Relaxed structures: Fm-3m ThN(110) on Cmm2 V2MoO8(010)

3 cells of ThN(110) on 4 of V2MoO8(010), with [1-10] along [100]; the film is strained by +3.3% and +0.1% in the plane and −1.2% along its normal. The learned potential PET-MAD placed the film on the substrate, for up to three pairs of terminations. DFT then relaxed up to 6 Å on each side of the interface, with the rest of the substrate held and the rest of the film rigid, and the same atoms of each slab alone.

The interface (12 Mo, 21 N, 96 O, 21 Th and 24 V atoms), relaxed in r2SCAN+rVV10:
174
Lattice="3.6542 0 0 0 15.9965 0 0 0 53.76" pbc="T T F"
O 1.704 3.449 6.949
O 1.704 7.449 6.949
O 1.704 11.448 6.949
O 1.704 15.447 6.949
O 3.588 1.367 7.116
O 3.588 5.366 7.116
O 3.588 9.365 7.116
O 3.588 13.364 7.116
V 0.068 3.779 7.353
V 0.068 7.778 7.353
V 0.068 11.777 7.353
V 0.068 15.776 7.353
O 3.653 3.598 9.088
O 3.653 7.597 9.088
O 3.653 11.597 9.088
O 3.653 15.596 9.088
O 3.568 1.61 10.959
O 1.772 3.528 10.966
Mo 3.525 3.913 10.958
O 3.568 5.609 10.959
O 1.772 7.527 10.966
Mo 3.525 7.912 10.958
O 3.568 9.608 10.959
O 1.772 11.526 10.966
Mo 3.525 11.911 10.958
O 3.568 13.607 10.959
O 1.772 15.525 10.966
Mo 3.525 15.91 10.958
O 0 3.604 12.824
O 0 7.604 12.824
O 0 11.603 12.824
O 0 15.602 12.824
O 0 1.577 14.548
O 0 5.576 14.548
O 0 9.575 14.548
O 0 13.575 14.548
V 0 3.973 14.557
V 0 7.972 14.557
V 0 11.971 14.557
V 0 15.97 14.557
O 1.827 3.65 14.959
O 1.827 7.649 14.959
O 1.827 11.648 14.959
O 1.827 15.647 14.959
O 0 3.65 16.536
O 0 7.649 16.536
O 0 11.648 16.536
O 0 15.647 16.536
O 1.827 1.577 16.946
V 1.827 3.973 16.938
O 1.827 5.576 16.946
V 1.827 7.972 16.938
O 1.827 9.575 16.946
V 1.827 11.971 16.938
O 1.827 13.575 16.946
V 1.827 15.97 16.938
O 1.827 3.604 18.67
O 1.827 7.604 18.67
O 1.827 11.603 18.67
O 1.827 15.602 18.67
O 1.827 1.603 20.547
O 0 3.535 20.547
Mo 1.827 3.897 20.547
O 1.827 5.603 20.547
O 0 7.534 20.547
Mo 1.827 7.896 20.547
O 1.827 9.602 20.547
O 0 11.533 20.547
Mo 1.827 11.895 20.547
O 1.827 13.601 20.547
O 0 15.532 20.547
Mo 1.827 15.894 20.547
O 1.827 3.604 22.423
O 1.827 7.604 22.423
O 1.827 11.603 22.423
O 1.827 15.602 22.423
O 1.827 1.577 24.148
O 1.827 5.576 24.148
O 1.827 9.575 24.148
O 1.827 13.575 24.148
V 1.827 3.973 24.156
V 1.827 7.972 24.156
V 1.827 11.971 24.156
V 1.827 15.97 24.156
O 0 3.65 24.558
O 0 7.649 24.558
O 0 11.648 24.558
O 0 15.647 24.558
O 1.827 3.65 26.135
O 1.827 7.649 26.135
O 1.827 11.648 26.135
O 1.827 15.647 26.135
O 0 1.577 26.545
V 0 3.973 26.537
O 0 5.576 26.545
V 0 7.972 26.537
O 0 9.575 26.545
V 0 11.971 26.537
O 0 13.575 26.545
V 0 15.97 26.537
O 0 3.604 28.269
O 0 7.604 28.269
O 0 11.603 28.269
O 0 15.602 28.269
O 0.001 13.587 29.98
Mo 3.653 3.709 30.09
Mo 3.65 7.895 30.114
O 3.648 9.6 30.106
Mo 0.003 11.87 30.06
Mo 0.001 15.738 30.063
O 1.821 7.427 30.248
O 1.828 15.409 30.224
O 3.653 1.488 30.314
O 1.829 11.467 30.284
O 3.653 5.389 30.354
O 1.825 3.486 30.776
O 3.648 7.991 32.197
O 0.011 12.204 32.157
O 0.007 15.181 32.183
O 3.651 2.455 32.893
V 0.005 0.55 33.184
O 3.643 5.019 33.305
V 0.017 13.302 33.35
O 1.831 0.937 33.542
Th 1.816 3.545 33.636
O 1.844 13.573 33.703
V 3.469 8.517 33.775
O 1.893 9.295 34.014
V 3.53 6.18 34.663
O 0.027 11.959 34.772
O 0.014 15.643 34.806
O 1.806 5.64 35.067
O 0.147 7.778 35.507
Th 1.855 11.522 35.908
Th 1.843 0.283 35.951
N 1.859 2.733 36.036
N 1.862 13.918 36.745
N 1.896 9.589 37.255
Th 0.034 3.28 37.494
Th 0.068 8.292 37.697
N 0.033 0.681 37.827
N 0.054 11.626 38.085
Th 0.035 13.946 38.093
N 0.039 5.764 38.207
N 1.868 3.145 39.397
Th 1.877 11.002 39.495
Th 1.869 0.708 39.681
Th 1.868 5.702 39.674
N 1.868 8.303 39.859
N 1.87 13.626 39.906
N 0.042 0.429 41.515
Th 0.042 3.095 41.515
N 0.042 5.761 41.515
Th 0.042 8.427 41.515
N 0.042 11.093 41.515
Th 0.042 13.759 41.515
Th 1.868 0.412 43.241
Th 1.868 5.745 43.241
Th 1.868 11.077 43.241
N 1.872 3.129 43.269
N 1.872 8.461 43.269
N 1.872 13.794 43.269
Th 0.04 3.095 45.087
Th 0.04 8.428 45.087
Th 0.04 13.76 45.087
N 0.043 0.399 45.194
N 0.043 5.731 45.194
N 0.043 11.063 45.194
N 1.87 2.707 46.507
N 1.87 8.039 46.507
N 1.87 13.371 46.507
Th 1.868 0.548 46.773
Th 1.868 5.88 46.773
Th 1.868 11.212 46.773

The strained slab of Fm-3m ThN(110) alone (21 N and 21 Th atoms), relaxed in r2SCAN+rVV10:
42
Lattice="3.6542 0 0 0 15.9965 0 0 0 24" pbc="T T F"
Th 1.826 4.469 6.557
Th 1.826 9.801 6.557
Th 1.826 15.133 6.557
N 1.826 2.325 6.908
N 1.826 7.657 6.908
N 1.826 12.989 6.908
N 3.654 4.601 8.281
N 3.654 9.933 8.281
N 3.654 15.265 8.281
Th 3.653 1.921 8.381
Th 3.653 7.254 8.381
Th 3.653 12.586 8.381
N 1.827 1.889 10.168
Th 1.825 4.611 10.207
N 1.827 7.221 10.168
Th 1.825 9.944 10.207
N 1.827 12.553 10.168
Th 1.825 15.276 10.207
Th 3.653 1.935 12.008
N 3.653 4.601 12.008
Th 3.653 7.267 12.008
N 3.653 9.933 12.008
Th 3.653 12.599 12.008
N 3.653 15.265 12.008
Th 1.824 4.585 13.734
Th 1.824 9.917 13.734
Th 1.824 15.249 13.734
N 1.828 1.969 13.762
N 1.828 7.302 13.762
N 1.828 12.634 13.762
Th 3.651 1.936 15.579
Th 3.651 7.268 15.579
Th 3.651 12.6 15.579
N 3.653 4.571 15.687
N 3.653 9.903 15.687
N 3.653 15.235 15.687
N 1.826 1.547 17
N 1.826 6.88 17
N 1.826 12.212 17
Th 1.824 4.72 17.266
Th 1.824 10.052 17.266
Th 1.824 15.384 17.266
